Relaxed structures from a DFT study of a Ge dangling bond (backed by two Ge and one O) near the interface of Al2O3 on Ge(001)

They can include metastable forms and reference structures, such as a clean host or a free molecule. Learned potentials proposed many of the starting structures, and made any amorphous part.

A periodic cell (Al52Ge96H3O90, charge -1), relaxed in r2SCAN:
241
Lattice="11.3521 0 0 0 11.3521 0 0.9681 0.4424 29.8057" pbc="T T T"
O 8.52 8.752 0.079
Ge 5.019 10.575 0.426
Ge 2.061 1.96 0.525
Ge 4.397 4.234 0.482
Ge 7.48 1.427 0.688
Ge 10.595 4.884 0.737
Ge 1.077 6.546 0.812
Ge 7.46 7.449 0.83
Ge 9.878 9.712 0.874
Ge 3.356 0.324 1.897
Ge 5.977 2.941 1.918
Ge 0.299 3.039 1.922
Ge 3.079 5.745 1.958
Ge 5.832 8.804 1.981
Ge 8.849 5.861 2.104
Ge 0.24 8.478 2.074
Ge 8.776 0.071 2.19
Ge 1.755 10.129 3.225
Ge 4.468 7.261 3.339
Ge 10.285 1.561 3.393
Ge 7.34 4.416 3.374
Ge 4.639 1.602 3.505
Ge 1.762 4.312 3.468
Ge 7.337 10.008 3.544
Ge 10.189 7.238 3.626
Ge 0.364 0.142 4.785
Ge 8.802 2.983 4.789
Ge 5.935 5.861 4.788
Ge 3.084 8.69 4.77
Ge 5.985 0.137 4.916
Ge 3.164 2.952 4.912
Ge 0.317 5.753 4.874
Ge 8.772 8.655 4.98
Ge 1.698 7.25 6.246
Ge 1.735 1.528 6.296
Ge 7.418 1.572 6.282
Ge 4.56 4.435 6.265
Ge 10.219 4.369 6.262
Ge 7.345 7.207 6.313
Ge 4.52 10.06 6.251
Ge 10.254 10.114 6.262
Ge 8.841 0.164 7.702
Ge 0.281 2.96 7.681
Ge 5.978 2.998 7.678
Ge 3.13 5.841 7.675
Ge 8.807 5.789 7.686
Ge 0.276 8.651 7.678
Ge 5.934 8.66 7.69
Ge 3.141 11.46 7.704
Ge 4.562 1.555 9.108
Ge 10.24 1.571 9.135
Ge 1.703 4.402 9.097
Ge 7.408 4.382 9.109
Ge 4.532 7.248 9.108
Ge 10.209 7.225 9.12
Ge 1.702 10.056 9.092
Ge 7.387 10.078 9.098
Ge 6.006 0.166 10.545
Ge 3.093 2.941 10.518
Ge 8.807 2.972 10.544
Ge 5.984 5.828 10.472
Ge 3.093 8.643 10.51
Ge 8.783 8.65 10.537
Ge 11.672 11.492 10.505
Ge 11.649 5.817 10.552
Ge 4.55 4.405 11.832
Ge 4.509 10.082 11.878
Ge 10.232 10.111 11.893
Ge 1.684 1.524 12.009
Ge 7.436 1.567 12.017
Ge 10.248 4.35 11.964
Ge 7.351 7.213 11.961
Ge 1.695 7.275 11.99
Ge 5.929 3.045 13.305
Ge 3.146 5.765 13.28
Ge 8.843 5.805 13.34
Ge 5.872 8.671 13.305
Ge 11.603 8.748 13.374
Ge 3.14 11.438 13.398
Ge 8.944 11.511 13.414
Ge 11.572 2.879 13.464
Ge 7.365 10.081 14.612
Ge 4.635 1.515 14.732
Ge 1.698 4.402 14.692
Ge 4.461 7.22 14.744
Ge 10.271 7.228 14.742
Ge 7.452 4.332 14.763
Ge 1.651 10.138 14.914
Ge 10.131 1.625 15.136
Ge 6.445 0.5 15.966
Ge 6.251 6.067 15.969
Ge 8.602 8.547 15.999
Ge 3.063 2.843 16.056
Ge 11.579 5.708 16.161
Ge 2.764 8.339 16.166
Ge 7.936 2.476 16.356
Ge 0.576 0.434 16.552
O 7.451 7.25 16.662
O 1.571 7.059 16.822
O 1.766 1.907 17.069
O 6.368 3.134 17.372
O 3.594 9.156 17.447
O 9.103 9.48 17.369
H 5.951 11.525 17.363
O 3.566 3.558 17.623
O 5.769 5.847 17.703
O 8.699 2.32 18.048
O 11.709 10.994 18.076
O 6.48 9.16 18.2
Al 5.234 4.221 18.372
Al 0.958 6.74 18.535
Al 6.601 7.346 18.519
Al 1.84 3.139 18.553
Al 4.782 9.178 18.673
O 1.663 5.071 18.84
Al 7.042 2.411 18.966
O 11.416 3.032 18.983
Al 8.338 9.364 18.97
O 5.766 1.284 19.234
O 1.241 8.298 19.191
O 10.738 6.199 19.363
O 8.128 7.569 19.389
Al 11.687 9.763 19.364
Al 9.867 2.215 19.519
O 5.053 7.674 19.559
O 6.61 3.955 19.724
O 4.358 4.765 19.817
O 10.049 9.163 19.835
O 4.453 10.388 19.924
Al 11.213 4.571 20.018
O 7.701 10.65 20.041
O 2.493 2.992 20.216
Al 6.018 11.287 20.212
O 8.103 1.88 20.335
Al 2.702 4.913 20.335
Al 9.779 7.431 20.322
O 10.257 0.687 20.547
O 9.772 3.728 20.672
O 1.353 10.685 20.687
Al 5.616 4.42 21.118
O 2.958 6.558 21.093
Al 3.09 10.466 21.076
Al 4.521 7.485 21.245
O 1.057 4.947 21.305
Al 8.548 11.659 21.331
Al 11.614 0.428 21.639
Al 8.403 3.118 21.586
O 5.65 6.117 21.691
O 11.169 7.388 21.733
O 8.772 6.972 21.819
Al 2.715 2.378 21.861
Al 1.391 6.605 21.922
O 3.438 0.641 22.016
O 3.508 8.982 21.997
O 6.252 11.507 21.993
O 4.567 3.292 22.056
O 6.238 8.505 22.111
O 0.959 1.881 22.321
O 7.265 4.204 22.34
Al 7.069 6.971 22.274
O 8.806 1.666 22.564
O 8.494 10.335 22.671
Al 4.896 0.59 23.06
Al 10.035 7.1 23.053
Al 6.753 9.867 23.1
O 11.261 10.879 23.15
O 2.572 3.237 23.492
O 1.719 6.7 23.589
Al 4.294 3.453 23.8
Al 3.846 9.055 23.751
O 5.101 10.369 23.873
Al 0.892 2.683 24.039
O 7.384 6.432 23.951
Al 9.746 10.243 23.965
Al 7.11 4.575 24.095
O 10.378 5.781 24.233
O 9.99 8.45 24.183
O 4.825 1.822 24.31
Al 8.858 1.826 24.272
O 10.287 2.884 24.429
O 4.433 7.594 24.395
O 5.302 4.762 24.523
Al 1.039 10.902 24.55
O 7.368 2.748 24.581
O 2.579 10.005 24.634
Al 12.128 5.915 24.72
O 7.136 9.114 24.835
O 1.31 1.222 25.049
O 9.021 11.563 24.997
O 0.87 4.229 25.179
Al 9.932 4.392 25.39
Al 4.903 6.331 25.434
Al 7.642 7.462 25.368
O 11.217 10.058 25.587
O 8.153 4.704 25.673
Al 10.716 8.248 25.94
Al 5.168 1.465 26.051
O 12.015 6.968 26.143
O 6.572 11.725 26.184
Al 7.298 3.233 26.334
Al 6.415 9.967 26.269
O 9.042 7.629 26.414
Al 3.24 10.133 26.357
O 3.718 0.568 26.452
O 6.341 6.874 26.469
Al 2.117 1.427 26.75
O 2.761 3.082 26.656
O 3.771 5.867 26.717
Al 8.389 11.672 26.736
O 5.647 2.976 26.822
O 8.497 2.139 26.94
Al 0.91 3.827 26.955
O 10.448 4.044 27.048
O 2.753 8.496 26.963
O 4.874 9.592 26.959
O 1.693 10.961 27.228
Al 2.143 6.821 27.268
O 7.91 9.954 27.327
Al 11.263 10.563 27.436
O 11.935 2.155 27.49
Al 3.468 4.333 27.608
O 9.981 11.733 27.578
O 10.71 8.897 27.659
Al 10.137 2.266 27.77
O 1.776 5.075 27.864
Al 8.979 8.659 27.947
Al 6.397 6.816 28.276
Al 3.882 8.606 28.43
O 6.244 5.18 28.874
O 8.001 7.451 28.902
H 5.546 10.533 28.877
O 2.611 1.353 28.997
O 2.551 7.314 28.972
Al 2.135 11.033 28.997
O 5.25 7.782 29.067
H 10.983 5.055 29.168
O 11.769 10.788 29.304
O 9.621 2.591 29.441
O 3.957 3.768 29.364
O 3.296 9.91 29.455
O 7.321 0.747 29.669

A periodic cell (Al52Ge96H3O90, net moment 1 μB), relaxed in r2SCAN:
241
Lattice="11.3521 0 0 0 11.3521 0 0.9681 0.4424 29.8057" pbc="T T T"
O 8.52 8.75 0.084
Ge 5.017 10.574 0.415
Ge 2.062 1.958 0.52
Ge 4.398 4.232 0.478
Ge 7.479 1.425 0.681
Ge 10.594 4.882 0.724
Ge 1.076 6.544 0.807
Ge 7.46 7.446 0.828
Ge 9.878 9.71 0.872
Ge 3.356 0.322 1.89
Ge 5.978 2.939 1.915
Ge 0.299 3.04 1.912
Ge 3.08 5.744 1.951
Ge 5.83 8.803 1.972
Ge 8.85 5.858 2.098
Ge 0.243 8.476 2.07
Ge 8.776 0.069 2.186
Ge 1.757 10.128 3.214
Ge 4.468 7.261 3.328
Ge 10.285 1.562 3.381
Ge 7.341 4.415 3.365
Ge 4.638 1.601 3.497
Ge 1.762 4.312 3.459
Ge 7.334 10.008 3.534
Ge 10.189 7.237 3.618
Ge 0.365 0.142 4.773
Ge 8.805 2.984 4.78
Ge 5.936 5.861 4.777
Ge 3.084 8.69 4.76
Ge 5.984 0.137 4.909
Ge 3.164 2.953 4.903
Ge 0.317 5.752 4.866
Ge 8.772 8.655 4.971
Ge 1.7 7.25 6.231
Ge 4.52 10.058 6.239
Ge 10.255 10.115 6.248
Ge 1.735 1.527 6.282
Ge 7.421 1.571 6.268
Ge 4.563 4.435 6.252
Ge 10.22 4.368 6.253
Ge 7.345 7.207 6.3
Ge 8.842 0.164 7.691
Ge 0.285 2.96 7.672
Ge 5.983 3 7.666
Ge 3.132 5.843 7.664
Ge 8.808 5.79 7.676
Ge 0.279 8.653 7.665
Ge 5.934 8.658 7.68
Ge 3.142 11.461 7.693
Ge 4.567 1.554 9.088
Ge 10.241 1.571 9.12
Ge 1.71 4.403 9.082
Ge 7.411 4.382 9.097
Ge 4.534 7.247 9.097
Ge 10.212 7.228 9.102
Ge 1.706 10.055 9.078
Ge 7.386 10.076 9.083
Ge 6.001 0.162 10.533
Ge 3.109 2.949 10.505
Ge 8.81 2.972 10.536
Ge 5.987 5.827 10.467
Ge 11.652 5.819 10.534
Ge 3.094 8.643 10.506
Ge 8.787 8.654 10.526
Ge 11.676 11.494 10.496
Ge 4.562 4.406 11.83
Ge 10.256 4.353 11.944
Ge 7.353 7.217 11.947
Ge 4.51 10.08 11.872
Ge 10.242 10.108 11.879
Ge 1.704 1.522 11.981
Ge 7.432 1.562 11.997
Ge 1.698 7.268 11.974
Ge 5.938 3.035 13.312
Ge 3.148 5.763 13.28
Ge 8.859 5.816 13.329
Ge 5.876 8.672 13.308
Ge 11.596 2.89 13.44
Ge 11.6 8.739 13.369
Ge 3.142 11.443 13.4
Ge 8.937 11.507 13.402
Ge 7.377 10.072 14.612
Ge 4.638 1.508 14.741
Ge 7.474 4.337 14.739
Ge 1.707 4.401 14.694
Ge 4.464 7.218 14.735
Ge 10.283 7.221 14.75
Ge 1.65 10.127 14.891
Ge 10.16 1.623 15.072
Ge 6.429 0.459 15.981
Ge 6.268 6.066 15.982
Ge 8.614 8.545 16.009
Ge 3.069 2.845 16.065
Ge 11.577 5.691 16.171
Ge 2.755 8.326 16.188
Ge 7.855 2.48 16.403
Ge 0.594 0.445 16.577
O 7.458 7.252 16.66
O 1.564 7.049 16.832
O 1.766 1.909 17.077
O 6.358 3.131 17.371
O 3.591 9.156 17.448
O 9.101 9.49 17.372
H 5.931 11.514 17.384
O 3.569 3.559 17.63
O 5.776 5.846 17.708
O 8.685 2.31 18.05
O 11.71 11.002 18.085
O 6.472 9.156 18.2
Al 5.221 4.231 18.39
Al 6.594 7.351 18.542
Al 1.835 3.149 18.57
Al 0.963 6.744 18.558
Al 4.776 9.178 18.683
O 1.665 5.073 18.845
Al 7.036 2.406 18.996
O 11.408 3.036 18.985
Al 8.342 9.366 18.979
O 5.767 1.27 19.222
O 1.247 8.311 19.186
O 10.739 6.203 19.365
O 8.13 7.572 19.391
Al 11.688 9.768 19.383
Al 9.865 2.215 19.534
O 5.046 7.673 19.566
O 6.588 3.954 19.714
O 4.35 4.776 19.828
O 10.05 9.164 19.837
O 4.447 10.389 19.927
Al 11.207 4.574 20.03
O 7.7 10.653 20.043
O 2.49 2.996 20.224
Al 6.014 11.282 20.22
Al 9.78 7.433 20.333
O 8.1 1.889 20.352
Al 2.697 4.917 20.352
O 10.252 0.686 20.55
O 9.77 3.728 20.682
O 1.349 10.69 20.694
Al 5.615 4.421 21.131
O 2.953 6.566 21.099
Al 3.086 10.469 21.087
O 1.053 4.953 21.31
Al 4.519 7.489 21.26
Al 8.539 11.655 21.348
Al 11.607 0.432 21.65
Al 8.416 3.113 21.616
O 5.651 6.119 21.693
O 11.166 7.391 21.734
O 8.771 6.971 21.821
Al 2.713 2.378 21.87
Al 1.389 6.611 21.934
O 3.44 0.644 22.02
O 3.505 8.985 22.002
O 6.256 11.515 21.994
O 4.565 3.292 22.06
O 6.236 8.507 22.11
O 0.955 1.886 22.324
O 7.261 4.202 22.338
Al 7.068 6.974 22.281
O 8.815 1.659 22.578
O 8.491 10.33 22.678
Al 4.899 0.594 23.065
Al 10.033 7.1 23.059
Al 6.752 9.862 23.112
O 11.258 10.879 23.155
O 2.57 3.24 23.495
O 1.716 6.706 23.598
Al 4.291 3.453 23.808
Al 3.844 9.057 23.757
O 5.102 10.37 23.872
Al 0.89 2.686 24.047
O 7.386 6.432 23.954
Al 9.746 10.241 23.975
Al 7.108 4.576 24.099
O 10.377 5.779 24.235
O 9.989 8.448 24.187
O 4.824 1.823 24.315
Al 8.859 1.824 24.29
O 10.286 2.887 24.435
O 4.436 7.593 24.387
O 5.301 4.764 24.523
O 7.368 2.751 24.581
O 2.578 10.006 24.638
Al 1.037 10.902 24.555
Al 12.126 5.915 24.726
O 7.134 9.112 24.84
O 9.018 11.559 25.005
O 1.309 1.223 25.051
O 0.87 4.229 25.184
Al 9.93 4.395 25.397
Al 4.902 6.333 25.434
Al 7.643 7.459 25.373
O 11.213 10.058 25.589
O 8.151 4.706 25.678
Al 10.717 8.246 25.945
Al 5.166 1.465 26.057
O 12.014 6.966 26.15
O 6.57 11.726 26.19
Al 7.296 3.236 26.337
Al 6.415 9.967 26.275
O 9.043 7.627 26.417
Al 3.238 10.133 26.361
O 3.717 0.566 26.455
O 6.339 6.876 26.471
O 2.763 3.081 26.654
O 3.771 5.867 26.715
Al 8.386 11.671 26.744
Al 2.117 1.427 26.751
O 5.644 2.978 26.826
O 8.499 2.141 26.936
Al 0.912 3.827 26.96
O 2.755 8.495 26.964
O 4.874 9.591 26.965
O 10.449 4.046 27.054
O 1.691 10.96 27.229
Al 2.145 6.819 27.269
O 7.908 9.953 27.333
Al 11.261 10.564 27.437
O 11.935 2.155 27.492
Al 3.474 4.331 27.604
O 9.979 11.735 27.585
O 10.71 8.898 27.663
Al 10.138 2.268 27.77
O 1.782 5.072 27.87
Al 8.979 8.657 27.947
Al 6.396 6.817 28.277
Al 3.884 8.607 28.431
O 6.245 5.179 28.873
O 8.002 7.449 28.904
H 5.542 10.535 28.866
O 2.612 1.351 28.995
O 2.553 7.315 28.972
Al 2.135 11.031 28.996
O 5.25 7.782 29.074
H 10.974 5.054 29.159
O 11.77 10.79 29.307
O 9.62 2.596 29.441
O 3.961 3.763 29.365
O 3.297 9.909 29.46
O 7.32 0.748 29.665

A periodic cell (Al52Ge96H3O90, net moment 1 μB), relaxed in r2SCAN:
241
Lattice="11.3521 0 0 0 11.3521 0 0.9681 0.4424 29.8057" pbc="T T T"
O 8.522 8.749 0.08
Ge 5.018 10.573 0.421
Ge 2.061 1.958 0.522
Ge 4.396 4.232 0.481
Ge 7.478 1.424 0.684
Ge 10.594 4.88 0.731
Ge 1.075 6.543 0.81
Ge 7.461 7.446 0.827
Ge 9.878 9.709 0.873
Ge 3.356 0.321 1.893
Ge 5.976 2.938 1.916
Ge 0.298 3.038 1.919
Ge 3.078 5.743 1.956
Ge 5.832 8.801 1.976
Ge 8.849 5.857 2.101
Ge 0.24 8.474 2.073
Ge 8.775 0.068 2.188
Ge 1.756 10.126 3.221
Ge 4.468 7.259 3.335
Ge 10.284 1.558 3.389
Ge 7.34 4.413 3.37
Ge 4.638 1.598 3.502
Ge 1.76 4.31 3.467
Ge 7.335 10.005 3.54
Ge 10.188 7.233 3.625
Ge 0.363 0.139 4.779
Ge 8.801 2.98 4.785
Ge 5.935 5.858 4.783
Ge 3.084 8.688 4.766
Ge 5.984 0.134 4.913
Ge 3.163 2.948 4.907
Ge 0.316 5.75 4.876
Ge 8.771 8.651 4.975
Ge 1.7 7.249 6.243
Ge 4.519 10.057 6.248
Ge 1.734 1.523 6.291
Ge 7.418 1.569 6.278
Ge 4.56 4.431 6.259
Ge 10.216 4.362 6.262
Ge 7.344 7.204 6.308
Ge 10.254 10.11 6.255
Ge 8.841 0.16 7.695
Ge 0.281 2.953 7.678
Ge 5.977 2.996 7.673
Ge 3.131 5.837 7.669
Ge 8.805 5.786 7.682
Ge 0.276 8.65 7.673
Ge 5.935 8.657 7.686
Ge 3.141 11.458 7.7
Ge 4.563 1.553 9.102
Ge 10.24 1.561 9.133
Ge 1.703 4.4 9.089
Ge 7.406 4.378 9.106
Ge 4.534 7.243 9.103
Ge 10.208 7.222 9.112
Ge 1.701 10.054 9.088
Ge 7.387 10.076 9.093
Ge 6.008 0.165 10.539
Ge 3.091 2.94 10.509
Ge 8.805 2.965 10.539
Ge 5.985 5.826 10.471
Ge 11.647 5.813 10.541
Ge 3.096 8.641 10.502
Ge 8.784 8.646 10.53
Ge 11.673 11.485 10.509
Ge 4.552 4.395 11.828
Ge 4.51 10.08 11.868
Ge 10.225 10.103 11.897
Ge 1.687 1.525 12.004
Ge 7.436 1.562 12.015
Ge 10.25 4.347 11.954
Ge 7.353 7.213 11.957
Ge 1.693 7.27 11.978
Ge 5.931 3.041 13.306
Ge 3.163 5.786 13.27
Ge 8.827 5.777 13.332
Ge 5.871 8.672 13.297
Ge 11.626 8.752 13.374
Ge 3.142 11.435 13.387
Ge 8.947 11.513 13.417
Ge 11.549 2.863 13.46
Ge 7.352 10.091 14.603
Ge 4.655 1.488 14.722
Ge 1.784 4.308 14.659
Ge 10.191 7.28 14.721
Ge 7.445 4.323 14.773
Ge 4.475 7.218 14.751
Ge 1.646 10.158 14.915
Ge 10.125 1.625 15.15
Ge 11.732 5.834 15.928
Ge 6.45 0.491 15.982
Ge 6.255 6.06 15.982
Ge 8.554 8.579 16.026
Ge 3.112 2.784 16.093
Ge 2.792 8.379 16.151
Ge 7.928 2.476 16.37
Ge 0.568 0.437 16.561
O 7.455 7.245 16.671
O 1.524 7.071 16.807
O 1.774 1.898 17.079
O 6.372 3.136 17.371
O 9.099 9.506 17.375
H 5.946 11.531 17.379
O 3.595 9.162 17.456
O 3.58 3.545 17.636
O 5.769 5.848 17.711
O 8.7 2.32 18.052
O 11.707 10.999 18.08
O 6.48 9.159 18.195
Al 5.244 4.223 18.387
Al 6.596 7.349 18.535
Al 1.839 3.138 18.558
Al 0.996 6.764 18.57
Al 4.787 9.186 18.686
O 1.678 5.084 18.794
Al 7.046 2.411 18.975
O 11.409 3.05 18.962
Al 8.345 9.371 18.983
O 5.772 1.277 19.219
O 1.274 8.328 19.184
O 10.749 6.209 19.302
O 8.136 7.573 19.381
Al 11.696 9.779 19.378
Al 9.866 2.215 19.525
O 5.053 7.679 19.564
O 6.604 3.954 19.724
O 4.36 4.771 19.819
O 10.06 9.161 19.828
O 4.456 10.395 19.93
Al 11.197 4.578 20.004
O 7.704 10.655 20.046
O 2.488 3.003 20.214
Al 6.021 11.294 20.221
O 8.104 1.886 20.343
Al 2.702 4.919 20.321
Al 9.781 7.429 20.314
O 10.26 0.692 20.546
O 9.765 3.739 20.663
O 1.355 10.696 20.692
Al 5.618 4.423 21.129
O 2.95 6.569 21.073
Al 3.092 10.473 21.086
O 1.052 4.961 21.265
Al 4.519 7.492 21.254
Al 8.544 11.664 21.347
Al 11.614 0.439 21.648
Al 8.408 3.121 21.597
O 5.648 6.123 21.691
O 11.162 7.372 21.706
O 8.771 6.967 21.807
Al 2.719 2.388 21.865
Al 1.39 6.607 21.915
O 3.444 0.65 22.016
O 3.507 8.984 21.999
O 6.263 11.525 21.995
O 4.564 3.294 22.057
O 6.243 8.511 22.106
O 0.96 1.894 22.318
O 7.26 4.208 22.336
Al 7.069 6.975 22.276
O 8.818 1.673 22.568
O 8.498 10.337 22.675
Al 10.033 7.097 23.046
Al 4.903 0.599 23.063
Al 6.758 9.866 23.11
O 11.265 10.886 23.151
O 2.571 3.25 23.49
O 1.713 6.697 23.578
Al 4.293 3.458 23.806
Al 3.848 9.061 23.755
O 7.391 6.436 23.948
O 5.105 10.373 23.865
Al 0.893 2.689 24.046
Al 9.754 10.244 23.972
Al 7.11 4.579 24.096
O 10.379 5.779 24.225
O 10 8.448 24.172
O 4.823 1.827 24.315
Al 8.862 1.83 24.281
O 10.291 2.889 24.431
O 4.434 7.593 24.384
O 5.303 4.768 24.52
O 7.37 2.755 24.577
O 2.581 10.009 24.636
Al 1.042 10.906 24.555
Al 12.128 5.917 24.719
O 7.136 9.115 24.837
O 1.314 1.227 25.049
O 9.02 11.565 24.998
O 0.872 4.233 25.182
Al 9.932 4.397 25.393
Al 4.901 6.335 25.434
Al 7.643 7.461 25.37
O 11.211 10.061 25.582
O 8.153 4.709 25.673
Al 10.719 8.249 25.937
Al 5.168 1.468 26.057
O 12.018 6.972 26.138
O 6.572 11.727 26.185
Al 7.299 3.238 26.334
Al 6.418 9.969 26.273
O 9.045 7.632 26.408
Al 3.24 10.136 26.362
O 3.718 0.569 26.456
O 6.34 6.877 26.468
O 2.763 3.085 26.655
O 3.77 5.87 26.715
Al 8.389 11.674 26.738
Al 2.119 1.431 26.754
O 5.648 2.981 26.822
O 8.5 2.143 26.933
Al 0.911 3.831 26.958
O 2.754 8.498 26.965
O 4.875 9.592 26.959
O 10.449 4.049 27.05
O 1.69 10.962 27.227
Al 2.144 6.823 27.268
O 7.912 9.954 27.328
Al 11.261 10.565 27.437
O 11.935 2.159 27.49
Al 3.47 4.336 27.608
O 9.98 11.736 27.58
O 10.712 8.898 27.657
Al 10.138 2.269 27.77
O 1.778 5.077 27.867
Al 8.981 8.658 27.945
Al 6.396 6.817 28.276
Al 3.883 8.608 28.433
O 6.242 5.181 28.875
O 8.003 7.45 28.9
H 5.544 10.53 28.872
O 2.61 1.354 28.994
O 2.552 7.316 28.973
Al 2.134 11.033 28.996
O 5.251 7.785 29.07
H 10.977 5.049 29.165
O 11.769 10.788 29.306
O 9.618 2.594 29.441
O 3.957 3.766 29.366
O 3.296 9.912 29.457
O 7.319 0.745 29.666
